Relaxed structures: Fd-3m ZrMo2(110) on F-43m InP(110)

2 cells of ZrMo2(110) on 3 of InP(110), with [001] along [1-1-2]; the film is strained by −5.0% and −5.0% in the plane and +4.9% along its normal. The learned potential PET-MAD placed the film on the substrate, for up to three pairs of terminations. DFT then relaxed up to 6 Å on each side of the interface, with the rest of the substrate held and the rest of the film rigid, and the same atoms of each slab alone.

The interface (33 In, 40 Mo, 33 P and 20 Zr atoms), relaxed in r2SCAN+rVV10:
126
Lattice="4.162 5.886 0 -8.3241 5.886 0 0 0 48" pbc="T T F"
P -2.083 4.235 6.715
P 2.079 4.235 6.715
P -2.083 10.121 6.715
In -4.165 5.468 7.376
In -0.003 5.468 7.376
In -4.165 11.354 7.376
In -2.078 2.93 8.936
In -6.24 8.816 8.936
In -2.078 8.816 8.936
P 0.002 1.466 9.036
P -4.16 7.352 9.036
P 0.002 7.352 9.036
P -2.08 4.383 11.069
P 2.082 4.383 11.069
In -4.16 5.865 11.13
In 0.002 5.865 11.13
P -2.08 10.269 11.069
In -4.16 11.752 11.13
P 0 1.472 13.176
In -2.081 2.943 13.176
In 2.081 2.943 13.176
P -4.162 7.357 13.176
P 0 7.357 13.176
In -2.081 8.829 13.176
In 0 0 15.257
P -6.243 4.414 15.257
P -2.081 4.415 15.257
P 2.081 4.415 15.257
In -4.162 5.886 15.257
In 0 5.886 15.257
P 0 1.472 17.338
In -2.081 2.943 17.338
In 2.081 2.943 17.338
P -4.162 7.357 17.338
P 0 7.357 17.338
In -2.081 8.829 17.338
In 0 0 19.419
P -6.243 4.414 19.419
P -2.081 4.415 19.419
P 2.081 4.415 19.419
In -4.162 5.886 19.419
In 0 5.886 19.419
P 0 1.472 21.5
In -2.081 2.943 21.5
In 2.081 2.943 21.5
P -4.162 7.357 21.5
P 0 7.357 21.5
In -2.081 8.829 21.5
In -4.106 11.63 23.445
P 2.035 4.486 23.507
In -4.253 5.82 23.529
P -2.087 4.489 23.592
In -0.009 6.009 23.665
P -2.078 10.146 23.674
P -0.023 1.523 25.312
P -4.207 7.367 25.507
In -2.093 2.959 25.611
In 2.026 3.002 25.554
P -0.044 7.414 25.895
In -2.243 8.976 26.064
In 1.064 5.434 27.175
In -0.119 0.734 27.669
In -5.194 6.661 27.698
P -1.111 3.803 28.103
P -4.709 9.639 28.096
P -4.276 3.981 28.22
Mo 1.207 7.789 28.522
Mo 1.422 3.166 28.572
Mo -2.552 10.26 28.57
Mo -2.395 5.928 28.68
Mo -0.623 2.31 30.117
Mo -6.843 6.77 30.128
Mo -2.65 3.883 30.211
Zr -0.048 5.326 30.18
Zr 3.027 5.311 30.212
Mo -4.73 5.395 30.249
Zr -1.119 8.283 30.193
Zr -4.246 8.263 30.271
Mo 1.482 3.119 31.544
Mo 1.474 7.538 31.535
Mo -2.636 6.1 31.597
Mo -2.692 10.487 31.563
Zr -0.069 0.927 32.971
Zr -1.114 3.845 32.964
Zr -4.224 3.886 32.981
Mo 1.489 5.335 32.972
Zr -5.298 6.81 32.995
Mo -0.58 6.817 32.989
Mo -2.67 8.297 32.994
Mo -4.767 9.752 32.995
Mo 1.487 3.133 34.415
Mo -2.674 6.076 34.415
Mo 1.487 7.548 34.416
Mo -2.675 10.491 34.416
Mo -0.594 2.397 35.822
Mo -2.674 3.868 35.822
Mo -4.756 5.34 35.822
Zr -0.073 5.339 35.822
Zr 3.048 5.34 35.821
Mo -6.836 6.811 35.822
Zr -4.235 8.282 35.822
Zr -1.114 8.283 35.821
Mo 1.493 3.143 37.223
Mo -2.668 6.086 37.223
Mo 1.481 7.54 37.222
Mo -2.681 10.483 37.222
Zr -0.064 0.941 38.594
Zr -4.226 3.884 38.594
Zr -1.123 3.86 38.593
Mo 1.489 5.338 38.618
Zr -5.285 6.803 38.593
Mo -0.593 6.811 38.618
Mo -2.673 8.281 38.618
Mo -4.755 9.754 38.618
Mo 1.475 3.109 40.082
Mo -2.687 6.052 40.082
Mo 1.509 7.568 40.076
Mo -2.653 10.511 40.076
Zr -0.098 5.298 41.294
Zr 3.089 5.384 41.294
Zr -4.26 8.241 41.294
Zr -1.073 8.327 41.294
Mo -0.595 2.398 41.361
Mo -2.663 3.871 41.361
Mo -4.757 5.341 41.361
Mo -6.825 6.814 41.361

The strained slab of Fd-3m ZrMo2(110) alone (40 Mo and 20 Zr atoms), relaxed in r2SCAN+rVV10:
60
Lattice="4.162 5.886 0 -8.3241 5.886 0 0 0 25.6" pbc="T T F"
Mo 1.551 3.243 6.63
Mo -2.611 6.186 6.63
Mo 1.386 7.423 6.628
Mo -2.776 10.366 6.628
Mo -0.614 2.389 7.765
Mo -2.694 3.861 7.765
Mo -4.776 5.332 7.765
Zr -0.097 5.326 7.836
Zr 3.034 5.339 7.836
Mo -6.856 6.803 7.765
Zr -4.259 8.269 7.836
Zr -1.128 8.282 7.836
Mo 1.476 3.136 9.22
Mo -2.686 6.079 9.22
Mo 1.46 7.528 9.221
Mo -2.702 10.471 9.221
Zr -0.087 0.926 10.591
Zr -4.249 3.869 10.591
Zr -1.139 3.852 10.591
Mo 1.468 5.332 10.63
Zr -5.301 6.795 10.591
Mo -0.613 6.804 10.63
Mo -2.694 8.275 10.63
Mo -4.775 9.747 10.63
Mo 1.468 3.125 12.027
Mo -2.694 6.068 12.027
Mo 1.468 7.54 12.028
Mo -2.694 10.483 12.028
Mo -0.614 2.389 13.434
Mo -2.694 3.86 13.434
Mo -4.776 5.332 13.434
Zr -0.093 5.331 13.434
Zr 3.029 5.332 13.433
Mo -6.856 6.803 13.434
Zr -4.255 8.274 13.434
Zr -1.133 8.275 13.433
Mo 1.474 3.135 14.835
Mo -2.688 6.078 14.835
Mo 1.461 7.532 14.834
Mo -2.701 10.475 14.834
Zr -0.083 0.932 16.206
Zr -4.245 3.875 16.206
Zr -1.142 3.852 16.206
Mo 1.469 5.33 16.23
Zr -5.304 6.795 16.206
Mo -0.613 6.803 16.23
Mo -2.693 8.273 16.23
Mo -4.775 9.746 16.23
Mo 1.456 3.101 17.694
Mo -2.706 6.044 17.694
Mo 1.489 7.56 17.688
Mo -2.673 10.503 17.688
Zr -0.118 5.289 18.906
Zr 3.069 5.376 18.906
Zr -4.28 8.232 18.906
Zr -1.093 8.319 18.906
Mo -0.615 2.39 18.973
Mo -2.683 3.862 18.973
Mo -4.777 5.333 18.973
Mo -6.845 6.806 18.973

The interface (33 In, 40 Mo, 33 P and 20 Zr atoms), relaxed in r2SCAN+rVV10:
126
Lattice="4.162 5.886 0 -8.3241 5.886 0 0 0 50.4" pbc="T T F"
P -2.083 4.235 7.362
P 2.079 4.235 7.362
P -2.083 10.121 7.362
In -4.165 5.468 8.023
In -0.003 5.468 8.023
In -4.165 11.354 8.023
In -2.078 2.93 9.582
In -6.24 8.816 9.582
In -2.078 8.816 9.582
P 0.002 1.466 9.682
P -4.16 7.352 9.682
P 0.002 7.352 9.682
P -2.08 4.383 11.716
P 2.082 4.383 11.716
P -2.08 10.269 11.716
In -4.16 5.865 11.776
In 0.002 5.865 11.776
In -4.16 11.752 11.776
P 0 1.472 13.822
In -2.081 2.943 13.822
In 2.081 2.943 13.822
P -4.162 7.357 13.822
P 0 7.357 13.822
In -2.081 8.829 13.822
In 0 0 15.903
P -6.243 4.414 15.903
P -2.081 4.415 15.903
P 2.081 4.415 15.903
In -4.162 5.886 15.903
In 0 5.886 15.903
P 0 1.472 17.984
In -2.081 2.943 17.984
In 2.081 2.943 17.984
P -4.162 7.357 17.984
P 0 7.357 17.984
In -2.081 8.829 17.984
In 0 0 20.065
P -6.243 4.414 20.065
P -2.081 4.415 20.065
P 2.081 4.415 20.065
In -4.162 5.886 20.065
In 0 5.886 20.065
P 0 1.472 22.146
In -2.081 2.943 22.146
In 2.081 2.943 22.146
P -4.162 7.357 22.146
P 0 7.357 22.146
In -2.081 8.829 22.146
P 2.071 4.489 24.142
In -4.107 5.802 24.143
P -6.26 4.515 24.153
In -0.027 5.896 24.249
In -0.035 0.102 24.32
P -2.05 4.338 24.285
P -4.098 7.465 26.008
In -1.966 8.868 26.125
In -2.08 2.794 26.326
In 2.19 3.136 26.284
P -0.032 7.248 26.414
P 0.135 1.491 26.521
In 3.462 5.136 27.966
In -3.733 7 28.393
P -2.634 9.714 28.537
P -2.39 3.724 28.795
P 0.937 3.808 28.771
In -0.345 6.473 28.944
Mo -0.662 1.902 29.077
Mo -4.673 4.427 29.406
Mo 1.551 2.411 30.691
Zr -7.366 5.434 30.709
Mo -2.615 5.465 30.66
Mo -0.613 3.918 30.754
Zr 2.022 5.377 30.773
Zr -2.204 8.337 30.83
Zr -3.171 2.454 30.935
Mo -4.834 6.816 30.857
Mo -0.597 1.718 32.12
Mo -0.601 6.133 32.112
Mo -4.764 9.09 32.121
Mo -4.778 4.62 32.167
Zr 0.957 3.899 33.547
Mo 3.561 5.401 33.545
Zr -2.155 3.95 33.568
Zr -3.225 6.849 33.58
Mo 1.484 6.843 33.579
Zr -6.338 6.865 33.573
Mo -0.614 8.321 33.583
Mo -2.722 9.799 33.58
Mo -0.615 1.714 34.992
Mo -4.78 4.644 34.989
Mo -0.613 6.113 34.979
Mo -4.781 9.066 34.99
Zr -3.21 2.445 36.41
Mo 1.472 2.444 36.41
Mo -0.609 3.917 36.41
Zr -7.372 5.388 36.41
Mo -2.69 5.387 36.41
Zr 1.991 5.387 36.409
Mo -4.771 6.86 36.41
Zr -2.171 8.33 36.409
Mo -0.61 1.71 37.812
Mo -4.772 4.653 37.812
Mo -0.609 6.125 37.812
Mo -4.771 9.068 37.812
Zr -2.165 3.925 39.208
Zr 0.949 3.914 39.217
Mo 3.547 5.356 39.196
Mo 1.445 6.841 39.195
Zr -6.327 6.868 39.208
Zr -3.213 6.857 39.217
Mo -0.615 8.299 39.196
Mo -2.717 9.784 39.195
Mo -0.614 1.704 40.545
Mo -4.776 4.647 40.545
Mo -0.618 6.108 40.702
Mo -4.78 9.051 40.702
Zr -3.166 2.502 41.918
Zr -7.328 5.445 41.918
Zr 2.021 5.428 41.94
Zr -2.141 8.371 41.94
Mo 1.543 2.479 42.008
Mo -0.595 3.993 42.007
Mo -2.619 5.422 42.008
Mo -4.758 6.936 42.007
Mo -0.57 1.749 43.124
Mo -4.732 4.692 43.124

The strained slab of Fd-3m ZrMo2(110) alone (40 Mo and 20 Zr atoms), relaxed in r2SCAN+rVV10:
60
Lattice="4.162 5.886 0 -8.3241 5.886 0 0 0 26.88" pbc="T T F"
Mo -0.593 1.735 6.635
Mo -4.755 4.678 6.635
Mo 1.512 2.476 7.784
Mo -0.596 3.966 7.784
Mo -2.65 5.419 7.784
Zr 2.011 5.417 7.818
Mo -4.757 6.909 7.785
Zr -2.151 8.36 7.818
Zr -3.173 2.5 7.856
Zr -7.336 5.443 7.856
Mo -0.603 6.134 9.088
Mo -4.766 9.078 9.088
Mo -0.623 1.693 9.254
Mo -4.785 4.636 9.254
Zr 0.96 3.931 10.573
Zr -2.147 3.952 10.581
Mo 3.553 5.379 10.605
Zr -6.309 6.895 10.581
Zr -3.202 6.874 10.573
Mo 1.461 6.858 10.605
Mo -0.609 8.322 10.604
Mo -2.701 9.802 10.605
Mo -0.595 1.733 12.02
Mo -4.757 4.676 12.02
Mo -0.601 6.138 12.012
Mo -4.763 9.081 12.012
Zr -3.202 2.459 13.441
Mo 1.479 2.459 13.441
Mo -0.602 3.931 13.441
Zr -7.364 5.402 13.441
Mo -2.682 5.402 13.441
Zr 1.999 5.402 13.44
Mo -4.764 6.874 13.441
Zr -2.163 8.345 13.44
Mo -0.602 1.724 14.843
Mo -4.764 4.667 14.843
Mo -0.601 6.139 14.844
Mo -4.763 9.082 14.844
Zr -2.158 3.939 16.239
Zr 0.957 3.929 16.248
Mo 3.554 5.37 16.227
Zr -6.32 6.882 16.239
Zr -3.205 6.872 16.248
Mo 1.452 6.856 16.226
Mo -0.608 8.313 16.227
Mo -2.71 9.799 16.226
Mo -0.606 1.718 17.576
Mo -4.768 4.661 17.576
Mo -0.61 6.122 17.734
Mo -4.772 9.065 17.734
Zr -3.158 2.516 18.949
Zr -7.32 5.459 18.949
Mo 1.551 2.493 19.04
Mo -0.588 4.007 19.038
Mo -2.611 5.436 19.04
Zr 2.029 5.443 18.971
Mo -4.75 6.95 19.038
Zr -2.133 8.386 18.971
Mo -0.562 1.764 20.155
Mo -4.724 4.707 20.155

The interface (33 In, 40 Mo, 33 P and 20 Zr atoms), relaxed in r2SCAN+rVV10:
126
Lattice="4.162 5.886 0 -8.3241 5.886 0 0 0 50.4" pbc="T T F"
P -2.083 4.235 7.338
P 2.079 4.235 7.338
P -2.083 10.121 7.338
In -4.165 5.468 7.999
In -0.003 5.468 7.999
In -4.165 11.354 7.999
In -2.078 2.93 9.558
In -6.24 8.816 9.558
In -2.078 8.816 9.558
P 0.002 1.466 9.658
P -4.16 7.352 9.658
P 0.002 7.352 9.658
P -2.08 4.383 11.692
P 2.082 4.383 11.692
P -2.08 10.269 11.692
In -4.16 5.865 11.752
In 0.002 5.865 11.752
In -4.16 11.752 11.752
P 0 1.472 13.798
In -2.081 2.943 13.798
In 2.081 2.943 13.798
P -4.162 7.357 13.798
P 0 7.357 13.798
In -2.081 8.829 13.798
In 0 0 15.879
P -6.243 4.414 15.879
P -2.081 4.415 15.879
P 2.081 4.415 15.879
In -4.162 5.886 15.879
In 0 5.886 15.879
P 0 1.472 17.96
In -2.081 2.943 17.96
In 2.081 2.943 17.96
P -4.162 7.357 17.96
P 0 7.357 17.96
In -2.081 8.829 17.96
In 0 0 20.041
P -6.243 4.414 20.041
P -2.081 4.415 20.041
P 2.081 4.415 20.041
In -4.162 5.886 20.041
In 0 5.886 20.041
P 0 1.472 22.122
In -2.081 2.943 22.122
In 2.081 2.943 22.122
P -4.162 7.357 22.122
P 0 7.357 22.122
In -2.081 8.829 22.122
In 0.04 5.773 24.104
P 2.109 4.333 24.221
P -2.095 4.393 24.212
P -6.274 4.535 24.158
In -0.086 0.091 24.275
In -4.136 5.926 24.261
In -2.158 8.603 25.85
P -0.02 7.321 26.116
In -2.06 2.876 26.266
P -4.21 7.321 26.43
P 0.022 1.416 26.474
In 2.109 3.151 26.58
In 3.02 5.514 28.054
In -0.052 5.954 28.237
P -2.284 4.168 28.448
In -3.048 6.594 28.704
P -6.496 5.051 29.677
P 1.491 3.181 29.774
Zr -4.088 4.123 30.569
Mo 1.583 5.636 30.59
Mo -2.504 8.59 30.617
Mo -4.598 9.994 30.597
Zr 0.083 1.082 30.703
Zr -0.896 4.1 30.7
Zr -5.184 7.148 30.795
Mo -0.491 7.137 30.782
Mo -2.528 1.931 32.026
Mo -2.558 6.281 32.009
Mo 1.637 3.386 32.21
Mo -6.652 4.886 32.151
Mo -0.474 2.632 33.509
Mo -2.532 4.108 33.45
Mo -4.583 5.598 33.497
Zr 0.064 5.607 33.485
Zr 3.193 5.582 33.475
Zr -4.066 8.548 33.508
Zr -0.976 8.534 33.485
Mo -6.696 7.055 33.559
Mo -2.529 1.904 34.918
Mo 1.632 3.387 34.939
Mo -6.688 4.864 34.934
Mo -2.535 6.33 34.902
Zr 0.069 1.175 36.346
Zr -4.093 4.117 36.346
Zr -0.972 4.119 36.345
Mo 1.63 5.59 36.345
Zr -5.134 7.062 36.345
Mo -0.452 7.061 36.346
Mo -2.532 8.533 36.345
Mo -4.614 10.004 36.346
Mo -2.533 1.912 37.753
Mo 1.629 3.383 37.752
Mo -6.695 4.855 37.753
Mo -2.532 6.326 37.752
Mo -0.449 2.647 39.136
Mo -2.529 4.119 39.135
Mo -4.611 5.59 39.136
Mo -6.692 7.062 39.135
Zr 0.068 5.589 39.156
Zr 3.193 5.595 39.154
Zr -4.094 8.532 39.156
Zr -0.969 8.538 39.154
Mo -2.523 1.924 40.523
Mo 1.624 3.373 40.525
Mo -6.685 4.867 40.523
Mo -2.538 6.316 40.525
Zr 0.076 1.184 41.903
Zr -4.086 4.127 41.903
Zr -0.974 4.113 41.906
Zr -5.136 7.056 41.906
Mo 1.634 5.59 41.963
Mo -0.448 7.061 41.963
Mo -2.528 8.534 41.963
Mo -4.61 10.004 41.963
Mo -2.489 1.965 43.154
Mo 1.596 3.325 43.157
Mo -6.651 4.908 43.154
Mo -2.566 6.268 43.157

The strained slab of Fd-3m ZrMo2(110) alone (40 Mo and 20 Zr atoms), relaxed in r2SCAN+rVV10:
60
Lattice="4.162 5.886 0 -8.3241 5.886 0 0 0 25.6" pbc="T T F"
Mo 1.63 5.54 6.53
Mo -0.416 7.065 6.53
Mo -2.533 8.483 6.53
Mo -4.577 10.008 6.53
Zr 0.005 1.13 6.643
Zr -4.157 4.073 6.643
Zr -0.96 4.179 6.643
Zr -5.122 7.123 6.643
Mo -2.536 1.932 7.9
Mo 1.599 3.365 7.901
Mo -6.698 4.875 7.901
Mo -2.563 6.308 7.901
Mo -0.48 2.65 9.342
Mo -2.555 4.13 9.342
Mo -4.642 5.593 9.342
Zr 0.065 5.612 9.309
Zr 3.158 5.572 9.309
Mo -6.717 7.073 9.342
Zr -1.004 8.515 9.309
Zr -4.097 8.555 9.309
Mo -2.554 1.916 10.767
Mo 1.608 3.388 10.767
Mo -6.717 4.859 10.767
Mo -2.554 6.331 10.767
Zr 0.046 1.18 12.187
Zr -4.116 4.123 12.187
Zr -0.994 4.124 12.186
Mo 1.607 5.595 12.187
Zr -5.156 7.067 12.186
Mo -0.474 7.067 12.187
Mo -2.555 8.538 12.187
Mo -4.636 10.01 12.187
Mo -2.555 1.917 13.595
Mo 1.607 3.388 13.594
Mo -6.717 4.86 13.595
Mo -2.555 6.331 13.594
Mo -0.472 2.653 14.977
Mo -2.552 4.125 14.977
Mo -4.634 5.596 14.977
Zr 0.046 5.595 14.998
Zr 3.171 5.601 14.995
Mo -6.714 7.068 14.977
Zr -4.117 8.538 14.998
Zr -0.991 8.544 14.995
Mo -2.546 1.93 16.365
Mo 1.602 3.379 16.366
Mo -6.708 4.873 16.365
Mo -2.56 6.322 16.366
Zr 0.054 1.189 17.745
Zr -4.108 4.132 17.745
Zr -0.996 4.118 17.747
Zr -5.158 7.061 17.747
Mo 1.612 5.596 17.805
Mo -0.471 7.066 17.804
Mo -2.55 8.539 17.805
Mo -4.633 10.009 17.804
Mo -2.511 1.971 18.995
Mo 1.574 3.331 18.999
Mo -6.673 4.914 18.995
Mo -2.588 6.274 18.999
